Relaxed crystal structures

Y2RuPd3Si4 (P-4m2), relaxed in r2SCAN:
{"group": "P-4m2", "cell": {"a": 4.091, "c": 9.99}, "sites": [["Y", "2g", 0, 0.5, 0.2495], ["Ru", "1a", 0, 0, 0], ["Pd", "1b", 0.5, 0.5, 0], ["Pd", "1c", 0.5, 0.5, 0.5], ["Pd", "1d", 0, 0, 0.5], ["Si", "2g", 0, 0.5, 0.6341], ["Si", "2g", 0, 0.5, 0.8709]]}

Sc2Co3RuSi4 (P-4m2), relaxed in r2SCAN:
{"group": "P-4m2", "cell": {"a": 3.836, "c": 9.533}, "sites": [["Sc", "2g", 0, 0.5, 0.2556], ["Ru", "1a", 0, 0, 0], ["Co", "1b", 0.5, 0.5, 0], ["Co", "1c", 0.5, 0.5, 0.5], ["Co", "1d", 0, 0, 0.5], ["Si", "2g", 0, 0.5, 0.6219], ["Si", "2g", 0, 0.5, 0.8714]]}

Hf2FeCo3Si4 (P-4m2), relaxed in r2SCAN:
{"group": "P-4m2", "cell": {"a": 3.733, "c": 9.435}, "sites": [["Hf", "2g", 0, 0.5, 0.2424], ["Fe", "1a", 0, 0, 0], ["Co", "1b", 0.5, 0.5, 0], ["Co", "1c", 0.5, 0.5, 0.5], ["Co", "1d", 0, 0, 0.5], ["Si", "2g", 0, 0.5, 0.6273], ["Si", "2g", 0, 0.5, 0.8752]]}

Hf2Co3NiSi4 (P-4m2), relaxed in r2SCAN:
{"group": "P-4m2", "cell": {"a": 3.715, "c": 9.561}, "sites": [["Hf", "2g", 0, 0.5, 0.2515], ["Ni", "1a", 0, 0, 0], ["Co", "1b", 0.5, 0.5, 0], ["Co", "1c", 0.5, 0.5, 0.5], ["Co", "1d", 0, 0, 0.5], ["Si", "2g", 0, 0.5, 0.6277], ["Si", "2g", 0, 0.5, 0.87]]}

Hf2Co3NiSi4 (P-4m2), no spin, relaxed in r2SCAN:
{"group": "P-4m2", "cell": {"a": 3.699, "c": 9.599}, "sites": [["Hf", "2g", 0, 0.5, 0.2531], ["Ni", "1a", 0, 0, 0], ["Co", "1b", 0.5, 0.5, 0], ["Co", "1c", 0.5, 0.5, 0.5], ["Co", "1d", 0, 0, 0.5], ["Si", "2g", 0, 0.5, 0.6281], ["Si", "2g", 0, 0.5, 0.869]]}

Hf2Co3BeSi4 (P-4m2), relaxed in r2SCAN:
{"group": "P-4m2", "cell": {"a": 3.662, "c": 9.688}, "sites": [["Hf", "2g", 0, 0.5, 0.2527], ["Be", "1a", 0, 0, 0], ["Co", "1b", 0.5, 0.5, 0], ["Co", "1c", 0.5, 0.5, 0.5], ["Co", "1d", 0, 0, 0.5], ["Si", "2g", 0, 0.5, 0.6281], ["Si", "2g", 0, 0.5, 0.8678]]}

HfFe2Si2 (I4/mmm), no spin, relaxed in r2SCAN:
{"group": "I4/mmm", "cell": {"a": 3.827, "c": 9.115}, "sites": [["Hf", "2a", 0, 0, 0], ["Fe", "4d", 0, 0.5, 0.25], ["Si", "4e", 0, 0, 0.3704]]}

Zr2FeCo3Si4 (P-4m2), relaxed in r2SCAN:
{"group": "P-4m2", "cell": {"a": 3.752, "c": 9.494}, "sites": [["Zr", "2g", 0, 0.5, 0.243], ["Fe", "1a", 0, 0, 0], ["Co", "1b", 0.5, 0.5, 0], ["Co", "1c", 0.5, 0.5, 0.5], ["Co", "1d", 0, 0, 0.5], ["Si", "2g", 0, 0.5, 0.6264], ["Si", "2g", 0, 0.5, 0.8762]]}

Zr2FeCo2NiSi4 (P-4m2), relaxed in r2SCAN:
{"group": "P-4m2", "cell": {"a": 3.755, "c": 9.587}, "sites": [["Zr", "2g", 0, 0.5, 0.2511], ["Fe", "1a", 0, 0, 0], ["Ni", "1b", 0.5, 0.5, 0], ["Co", "1c", 0.5, 0.5, 0.5], ["Co", "1d", 0, 0, 0.5], ["Si", "2g", 0, 0.5, 0.626], ["Si", "2g", 0, 0.5, 0.8712]]}
